Relaxed structures: P4/mmm SrNb4O6(001) on P63/mmc CaIn2P2(0001)

5 cells of SrNb4O6(001) on 6 of CaIn2P2(0001), with [100] along [11-20]; the film is strained by +0.8% and −3.0% in the plane and +0.8% along its normal. The learned potential PET-MAD placed the film on the substrate, for up to three pairs of terminations. DFT then relaxed up to 6 Å on each side of the interface, with the rest of the substrate held and the rest of the film rigid, and the same atoms of each slab alone.

The interface (18 Ca, 36 In, 40 Nb, 60 O, 36 P and 10 Sr atoms), relaxed in r2SCAN+rVV10:
200
Lattice="4.0356 0 0 0 20.9696 0 0 0 56" pbc="T T F"
In 2.017 1.164 7.469
In 0 4.659 7.469
In 2.017 8.154 7.469
In 0 11.649 7.469
In 2.017 15.144 7.469
In 0 18.639 7.469
P 0.001 2.332 8.725
P 2.019 5.827 8.725
P 0.001 9.322 8.725
P 2.019 12.817 8.725
P 0.001 16.312 8.725
P 2.019 19.807 8.725
Ca 0.002 0.003 10.453
Ca 2.019 3.498 10.453
Ca 0.002 6.993 10.453
Ca 2.019 10.488 10.453
Ca 0.002 13.982 10.453
Ca 2.019 17.477 10.453
P 2.018 1.165 12.27
P 0 4.66 12.27
P 2.018 8.155 12.27
P 0 11.65 12.27
P 2.018 15.145 12.27
P 0 18.64 12.27
In 0 2.33 13.447
In 2.018 5.825 13.447
In 0 9.32 13.447
In 2.018 12.815 13.447
In 0 16.31 13.447
In 2.018 19.805 13.447
In 0 2.33 16.227
In 2.018 5.825 16.227
In 0 9.32 16.227
In 2.018 12.815 16.227
In 0 16.31 16.227
In 2.018 19.805 16.227
P 2.018 1.165 17.404
P 0 4.66 17.404
P 2.018 8.155 17.404
P 0 11.65 17.404
P 2.018 15.145 17.404
P 0 18.64 17.404
Ca 0 0 19.192
Ca 2.018 3.495 19.192
Ca 0 6.99 19.192
Ca 2.018 10.485 19.192
Ca 0 13.98 19.192
Ca 2.018 17.475 19.192
P 0 2.33 20.981
P 2.018 5.825 20.981
P 0 9.32 20.981
P 2.018 12.815 20.981
P 0 16.31 20.981
P 2.018 19.805 20.981
In 2.018 1.165 22.158
In 0 4.66 22.158
In 2.018 8.155 22.158
In 0 11.65 22.158
In 2.018 15.145 22.158
In 0 18.64 22.158
In 2.018 1.165 24.938
In 0 4.66 24.938
In 2.018 8.155 24.938
In 0 11.65 24.938
In 2.018 15.145 24.938
In 0 18.64 24.938
P 0 2.33 26.114
P 2.018 5.825 26.114
P 0 9.32 26.114
P 2.018 12.815 26.114
P 0 16.31 26.114
P 2.018 19.805 26.114
Ca 2.067 10.493 27.936
Ca 0.026 13.956 27.912
Ca 2.001 17.494 27.919
Ca 4.02 0.005 27.959
Ca 2.027 3.514 27.993
Ca 4.007 6.976 27.951
P 1.959 8.169 29.628
P 0.117 11.666 29.643
P 2.061 15.145 29.644
P 3.983 18.637 29.632
P 1.998 1.155 29.69
P 0.022 4.686 29.726
In 0.059 16.328 30.795
In 4.034 2.308 30.902
In 3.965 9.319 30.861
In 2.184 12.833 30.912
In 2.035 5.896 31.029
In 1.906 19.736 31.006
Sr 0.318 11.78 33.352
Sr 2.556 3.667 33.733
Sr 2.936 7.91 33.922
Sr 2.765 15.823 33.883
Sr 3.124 20.65 33.958
O 1.106 1.272 34.217
O 0.91 9.418 34.176
O 0.712 14.068 34.235
O 0.596 5.014 34.254
O 0.782 17.387 34.268
O 0.864 20.005 35.847
O 0.789 7.458 36.034
Nb 0.856 9.727 36.05
O 0.822 11.681 35.991
Nb 0.857 18.045 35.99
Nb 0.913 1.363 36.098
O 2.766 5.442 36.141
Nb 0.786 5.502 36.051
O 2.878 9.584 36.135
Nb 0.853 13.936 36.109
O 2.853 17.988 36.138
O 2.974 1.219 36.155
O 2.828 13.901 36.231
O 0.9 3.266 36.346
O 0.855 15.844 36.454
O 0.952 0.938 38.015
O 0.743 5.376 38.031
Sr 2.866 7.579 38.044
O 0.868 9.496 38.004
Sr 2.854 11.82 38.031
O 0.825 18.045 38.016
Sr 2.867 3.441 38.076
O 0.798 13.524 38.055
Sr 2.874 16.021 38.06
Sr 2.893 20.078 38.061
O 2.86 1.171 39.955
O 0.842 3.268 39.953
O 2.86 5.365 39.955
O 0.842 7.462 39.953
O 2.86 9.559 39.955
O 0.842 11.656 39.953
O 2.86 13.753 39.955
O 0.842 15.85 39.953
O 2.86 17.947 39.955
O 0.842 20.043 39.953
Nb 0.842 1.171 40.124
Nb 0.842 5.364 40.124
Nb 0.842 9.559 40.124
Nb 0.842 13.752 40.124
Nb 0.842 17.946 40.124
Nb 2.86 1.171 42.092
Nb 0.842 3.267 42.089
Nb 2.86 5.365 42.092
Nb 0.842 7.461 42.089
Nb 2.86 9.559 42.092
Nb 0.842 11.655 42.089
Nb 2.86 13.752 42.092
Nb 0.842 15.849 42.089
Nb 2.86 17.946 42.092
Nb 0.842 20.043 42.089
O 2.859 3.268 42.18
O 2.859 7.462 42.18
O 2.859 11.656 42.18
O 2.859 15.85 42.18
O 2.859 20.043 42.18
Nb 0.842 1.171 44.232
O 2.86 1.172 44.232
O 0.843 3.268 44.231
Nb 0.842 5.365 44.232
O 2.86 5.366 44.232
O 0.843 7.462 44.231
Nb 0.842 9.559 44.232
O 2.86 9.56 44.232
O 0.843 11.656 44.231
Nb 0.842 13.753 44.232
O 2.86 13.754 44.232
O 0.843 15.85 44.231
Nb 0.842 17.947 44.232
O 2.86 17.948 44.232
O 0.843 20.044 44.231
O 2.861 3.268 46.252
O 2.861 7.462 46.252
O 2.861 11.656 46.252
O 2.861 15.85 46.252
O 2.861 20.044 46.252
Nb 2.86 1.171 46.43
Nb 0.844 3.259 46.447
Nb 2.86 5.365 46.43
Nb 0.844 7.453 46.447
Nb 2.86 9.559 46.43
Nb 0.844 11.647 46.447
Nb 2.86 13.753 46.43
Nb 0.844 15.841 46.447
Nb 2.86 17.947 46.43
Nb 0.844 20.035 46.447
Nb 0.845 1.178 48.357
Nb 0.845 5.372 48.357
Nb 0.845 9.566 48.357
Nb 0.845 13.76 48.357
Nb 0.845 17.954 48.357
O 2.861 1.171 48.5
O 0.838 3.27 48.475
O 2.861 5.364 48.5
O 0.838 7.464 48.475
O 2.861 9.558 48.5
O 0.838 11.658 48.475
O 2.861 13.752 48.5
O 0.838 15.852 48.475
O 2.861 17.946 48.5
O 0.838 20.046 48.475

The strained slab of P4/mmm SrNb4O6(001) alone (40 Nb, 60 O and 10 Sr atoms), relaxed in r2SCAN+rVV10:
110
Lattice="4.0356 0 0 0 20.9696 0 0 0 28" pbc="T T F"
O 0.859 1.049 6.816
O 0.859 5.231 6.815
O 0.861 9.446 6.816
O 0.861 13.615 6.817
O 0.86 17.823 6.815
Sr 2.875 3.455 7.105
Sr 2.874 7.652 7.107
Sr 2.876 11.84 7.104
Sr 2.875 16.041 7.106
Sr 2.874 20.234 7.106
O 2.876 1.272 8.738
Nb 0.858 5.458 8.749
O 2.875 5.465 8.735
O 2.876 9.66 8.739
O 2.877 13.852 8.736
O 2.876 18.048 8.737
Nb 0.858 1.265 8.752
O 0.858 3.302 8.769
O 0.859 7.496 8.754
Nb 0.859 9.654 8.753
O 0.859 11.69 8.775
Nb 0.859 13.846 8.75
O 0.86 15.882 8.756
Nb 0.859 18.042 8.751
O 0.858 20.078 8.764
O 0.858 1.147 10.7
O 0.857 5.35 10.698
O 0.858 9.53 10.7
O 0.859 13.736 10.699
O 0.859 17.922 10.698
Sr 2.875 3.31 10.912
Sr 2.877 7.501 10.916
Sr 2.877 11.698 10.911
Sr 2.875 15.892 10.915
Sr 2.876 20.088 10.914
O 2.876 1.175 12.658
O 0.858 3.271 12.657
O 2.876 5.369 12.658
O 0.858 7.465 12.657
O 2.876 9.562 12.658
O 0.858 11.659 12.657
O 2.876 13.756 12.658
O 0.858 15.853 12.657
O 2.876 17.95 12.658
O 0.858 20.047 12.657
Nb 0.858 1.174 12.828
Nb 0.858 5.368 12.828
Nb 0.858 9.562 12.828
Nb 0.858 13.756 12.828
Nb 0.858 17.95 12.828
Nb 2.875 1.174 14.796
Nb 0.857 3.271 14.792
Nb 2.875 5.368 14.796
Nb 0.857 7.465 14.792
Nb 2.875 9.562 14.796
Nb 0.857 11.659 14.792
Nb 2.875 13.756 14.796
Nb 0.857 15.852 14.792
Nb 2.875 17.95 14.796
Nb 0.857 20.046 14.792
O 2.875 3.271 14.883
O 2.875 7.465 14.883
O 2.875 11.659 14.883
O 2.875 15.853 14.883
O 2.875 20.047 14.883
Nb 0.858 1.174 16.935
O 2.875 1.175 16.935
O 0.858 3.271 16.935
Nb 0.858 5.368 16.935
O 2.875 5.369 16.935
O 0.858 7.465 16.935
Nb 0.858 9.562 16.935
O 2.875 9.563 16.935
O 0.858 11.659 16.935
Nb 0.858 13.756 16.935
O 2.875 13.757 16.935
O 0.858 15.853 16.935
Nb 0.858 17.95 16.935
O 2.875 17.951 16.935
O 0.858 20.047 16.935
O 2.877 3.272 18.956
O 2.877 7.466 18.956
O 2.877 11.66 18.956
O 2.877 15.854 18.956
O 2.877 20.047 18.956
Nb 2.876 1.174 19.133
Nb 2.876 5.368 19.133
Nb 2.876 9.562 19.133
Nb 2.876 13.756 19.133
Nb 2.876 17.95 19.133
Nb 0.859 3.262 19.15
Nb 0.859 7.456 19.15
Nb 0.859 11.65 19.15
Nb 0.859 15.844 19.15
Nb 0.859 20.038 19.15
Nb 0.86 1.181 21.06
Nb 0.86 5.375 21.06
Nb 0.86 9.569 21.06
Nb 0.86 13.763 21.06
Nb 0.86 17.957 21.06
O 2.876 1.174 21.203
O 0.854 3.273 21.178
O 2.876 5.368 21.203
O 0.854 7.467 21.178
O 2.876 9.562 21.203
O 0.854 11.661 21.178
O 2.876 13.756 21.203
O 0.854 15.855 21.178
O 2.876 17.95 21.203
O 0.854 20.049 21.178

The interface (18 Ca, 36 In, 40 Nb, 60 O, 36 P and 10 Sr atoms), relaxed in r2SCAN+rVV10:
200
Lattice="4.0356 0 0 0 20.9696 0 0 0 53.76" pbc="T T F"
In 2.017 1.164 6.602
In 0 4.659 6.602
In 2.017 8.154 6.602
In 0 11.649 6.602
In 2.017 15.144 6.602
In 0 18.639 6.602
P 0.001 2.332 7.858
P 2.019 5.827 7.858
P 0.001 9.322 7.858
P 2.019 12.817 7.858
P 0.001 16.312 7.858
P 2.019 19.807 7.858
Ca 0.002 0.003 9.586
Ca 2.019 3.498 9.586
Ca 0.002 6.993 9.586
Ca 2.019 10.488 9.586
Ca 0.002 13.982 9.586
Ca 2.019 17.477 9.586
P 2.018 1.165 11.404
P 0 4.66 11.404
P 2.018 8.155 11.404
P 0 11.65 11.404
P 2.018 15.145 11.404
P 0 18.64 11.404
In 0 2.33 12.58
In 2.018 5.825 12.58
In 0 9.32 12.58
In 2.018 12.815 12.58
In 0 16.31 12.58
In 2.018 19.805 12.58
In 0 2.33 15.36
In 2.018 5.825 15.36
In 0 9.32 15.36
In 2.018 12.815 15.36
In 0 16.31 15.36
In 2.018 19.805 15.36
P 2.018 1.165 16.537
P 0 4.66 16.537
P 2.018 8.155 16.537
P 0 11.65 16.537
P 2.018 15.145 16.537
P 0 18.64 16.537
Ca 0 0 18.326
Ca 2.018 3.495 18.326
Ca 0 6.99 18.326
Ca 2.018 10.485 18.326
Ca 0 13.98 18.326
Ca 2.018 17.475 18.326
P 0 2.33 20.115
P 2.018 5.825 20.115
P 0 9.32 20.115
P 2.018 12.815 20.115
P 0 16.31 20.115
P 2.018 19.805 20.115
In 2.018 1.165 21.291
In 0 4.66 21.291
In 2.018 8.155 21.291
In 0 11.65 21.291
In 2.018 15.145 21.291
In 0 18.64 21.291
In 2.018 1.165 24.071
In 0 4.66 24.071
In 2.018 8.155 24.071
In 0 11.65 24.071
In 2.018 15.145 24.071
In 0 18.64 24.071
P 0 2.33 25.248
P 2.018 5.825 25.248
P 0 9.32 25.248
P 2.018 12.815 25.248
P 0 16.31 25.248
P 2.018 19.805 25.248
Ca 1.987 3.527 26.954
Ca 0.009 20.964 27.035
Ca 0.063 7.026 27.05
Ca 1.983 10.463 27.083
Ca 0.068 13.97 27.078
Ca 2 17.479 27.081
P 3.934 4.691 28.671
P 3.944 11.603 28.814
P 2.193 15.172 28.817
P 2.118 1.263 28.902
P 2.143 8.053 28.9
P 3.929 18.734 28.856
In 0.107 2.491 29.875
In 0.133 9.291 30.046
In 1.927 12.82 30.015
In 0.192 16.353 30.046
In 1.928 5.677 30.062
In 1.9 19.864 30.095
Nb 1.202 4.413 32.734
Nb 1.219 0.107 32.766
O 3.234 0.166 32.76
O 1.189 2.245 32.763
O 3.224 4.369 32.756
O 1.114 6.519 32.825
O 3.084 8.548 32.827
Nb 1.075 8.621 32.803
O 1.162 10.687 32.833
Nb 1.209 12.761 32.841
O 3.231 12.756 32.841
O 1.151 14.832 32.84
Nb 1.065 16.894 32.828
O 3.083 16.957 32.838
O 1.124 18.982 32.841
Nb 3.185 0.161 34.832
Nb 1.184 2.275 34.782
Nb 3.182 4.367 34.825
Nb 1.14 6.451 34.828
Nb 1.149 19.067 34.85
Nb 3.159 8.567 34.876
Nb 1.146 10.646 34.862
Nb 3.175 12.754 34.896
Nb 1.145 14.856 34.872
Nb 3.158 16.937 34.89
O 3.201 2.265 34.957
O 3.159 6.465 34.989
O 3.164 10.661 35.028
O 3.163 14.845 35.039
O 3.167 19.036 35.009
Nb 1.166 0.184 37.012
O 3.182 0.185 37.021
O 1.162 2.27 37.02
Nb 1.165 4.355 37.006
O 3.181 4.357 37.017
O 1.154 6.454 37.034
O 3.164 8.55 37.042
Nb 1.144 8.552 37.027
O 1.153 10.652 37.046
Nb 1.158 12.751 37.049
O 3.175 12.752 37.049
Nb 1.146 16.951 37.042
O 3.165 16.956 37.047
O 1.155 19.052 37.041
O 1.153 14.851 37.051
O 3.174 2.269 39.071
O 3.174 6.463 39.071
O 3.174 10.657 39.071
O 3.174 14.851 39.071
O 3.174 19.045 39.071
Nb 3.175 0.172 39.16
Nb 1.157 2.269 39.161
Nb 3.175 4.366 39.16
Nb 1.157 6.463 39.161
Nb 3.175 8.56 39.16
Nb 1.157 10.657 39.161
Nb 3.175 12.754 39.16
Nb 1.157 14.851 39.161
Nb 3.175 16.948 39.16
Nb 1.157 19.045 39.161
Nb 1.156 0.172 41.127
Nb 1.156 4.366 41.127
Nb 1.156 8.56 41.127
Nb 1.156 12.754 41.127
Nb 1.156 16.948 41.127
O 3.175 0.173 41.297
O 1.157 2.269 41.297
O 3.175 4.367 41.297
O 1.157 6.463 41.297
O 3.175 8.561 41.297
O 1.157 10.657 41.297
O 3.175 12.755 41.297
O 1.157 14.851 41.297
O 3.175 16.949 41.297
O 1.157 19.045 41.297
Sr 3.178 2.274 43.04
Sr 3.178 6.468 43.04
Sr 3.178 10.661 43.04
Sr 3.178 14.855 43.04
Sr 3.178 19.049 43.04
O 1.148 0.164 43.255
O 1.148 4.358 43.255
O 1.148 8.552 43.255
O 1.148 12.746 43.255
O 1.148 16.94 43.255
Nb 1.156 0.173 45.211
O 3.171 0.177 45.214
O 1.159 2.266 45.217
Nb 1.156 4.367 45.211
O 3.171 4.371 45.214
O 1.159 6.46 45.217
Nb 1.156 8.561 45.211
O 3.171 8.565 45.214
O 1.159 10.654 45.217
Nb 1.156 12.755 45.211
O 3.171 12.758 45.214
O 1.159 14.848 45.217
Nb 1.156 16.949 45.211
O 3.171 16.952 45.214
O 1.159 19.042 45.217
Sr 3.186 2.278 46.855
Sr 3.186 6.472 46.855
Sr 3.186 10.666 46.855
Sr 3.186 14.86 46.855
Sr 3.186 19.054 46.855
O 1.139 0.151 47.17
O 1.139 4.345 47.17
O 1.139 8.539 47.17
O 1.139 12.732 47.17
O 1.139 16.926 47.17

The strained slab of P4/mmm SrNb4O6(001) alone (40 Nb, 60 O and 10 Sr atoms), relaxed in r2SCAN+rVV10:
110
Lattice="4.0356 0 0 0 20.9696 0 0 0 28" pbc="T T F"
O 3.207 0.193 6.833
O 3.207 4.387 6.833
O 3.207 8.581 6.833
O 3.207 12.775 6.833
O 3.207 16.969 6.833
Nb 1.189 0.193 6.946
O 1.188 2.29 6.857
Nb 1.189 4.387 6.946
O 1.188 6.484 6.857
Nb 1.189 8.581 6.946
O 1.188 10.678 6.857
Nb 1.189 12.775 6.946
O 1.188 14.872 6.857
Nb 1.189 16.969 6.946
O 1.188 19.066 6.857
Nb 3.207 0.192 8.892
Nb 1.189 2.286 8.887
Nb 3.207 4.386 8.892
Nb 1.189 6.48 8.887
Nb 3.207 8.58 8.892
Nb 1.189 10.674 8.887
Nb 3.207 12.774 8.892
Nb 1.189 14.868 8.887
Nb 3.207 16.968 8.892
Nb 1.189 19.062 8.887
O 3.207 2.289 9.045
O 3.207 6.483 9.045
O 3.207 10.677 9.045
O 3.207 14.871 9.045
O 3.207 19.065 9.045
Nb 1.189 0.192 11.076
O 3.207 0.193 11.067
O 1.189 2.29 11.076
Nb 1.189 4.386 11.076
O 3.207 4.387 11.067
O 1.189 6.484 11.076
Nb 1.189 8.58 11.076
O 3.207 8.581 11.067
O 1.189 10.678 11.076
Nb 1.189 12.774 11.076
O 3.206 12.775 11.067
O 1.189 14.871 11.076
Nb 1.189 16.968 11.076
O 3.207 16.969 11.067
O 1.189 19.065 11.076
O 3.207 2.289 13.11
O 3.207 6.483 13.11
O 3.207 10.677 13.11
O 3.207 14.871 13.11
O 3.207 19.065 13.11
Nb 3.207 0.192 13.199
Nb 1.189 2.289 13.2
Nb 3.207 4.386 13.199
Nb 1.189 6.483 13.2
Nb 3.207 8.58 13.199
Nb 1.189 10.677 13.2
Nb 3.207 12.774 13.199
Nb 1.189 14.871 13.2
Nb 3.207 16.968 13.199
Nb 1.189 19.065 13.2
Nb 1.189 0.192 15.166
Nb 1.189 4.386 15.166
Nb 1.189 8.58 15.166
Nb 1.189 12.774 15.166
Nb 1.189 16.968 15.166
O 3.207 0.193 15.336
O 1.19 2.289 15.336
O 3.207 4.387 15.336
O 1.19 6.483 15.336
O 3.207 8.581 15.336
O 1.19 10.677 15.336
O 3.207 12.775 15.336
O 1.19 14.871 15.336
O 3.207 16.969 15.336
O 1.19 19.065 15.336
Sr 3.211 2.293 17.079
Sr 3.211 6.487 17.079
Sr 3.211 10.681 17.079
Sr 3.211 14.875 17.079
Sr 3.211 19.069 17.079
O 1.18 0.184 17.294
O 1.18 4.378 17.294
O 1.18 8.571 17.294
O 1.18 12.765 17.294
O 1.18 16.959 17.294
Nb 1.188 0.193 19.25
Nb 1.188 4.387 19.25
Nb 1.188 8.581 19.25
Nb 1.188 12.774 19.25
Nb 1.188 16.968 19.25
O 3.203 0.196 19.253
O 1.191 2.286 19.256
O 3.203 4.39 19.253
O 1.191 6.48 19.256
O 3.203 8.584 19.253
O 1.191 10.674 19.256
O 3.203 12.778 19.253
O 1.191 14.867 19.256
O 3.203 16.972 19.253
O 1.191 19.061 19.256
Sr 3.218 2.298 20.894
Sr 3.218 6.492 20.894
Sr 3.218 10.686 20.894
Sr 3.218 14.88 20.894
Sr 3.218 19.074 20.894
O 1.171 0.17 21.209
O 1.171 4.364 21.209
O 1.171 8.558 21.209
O 1.171 12.752 21.209
O 1.171 16.946 21.209
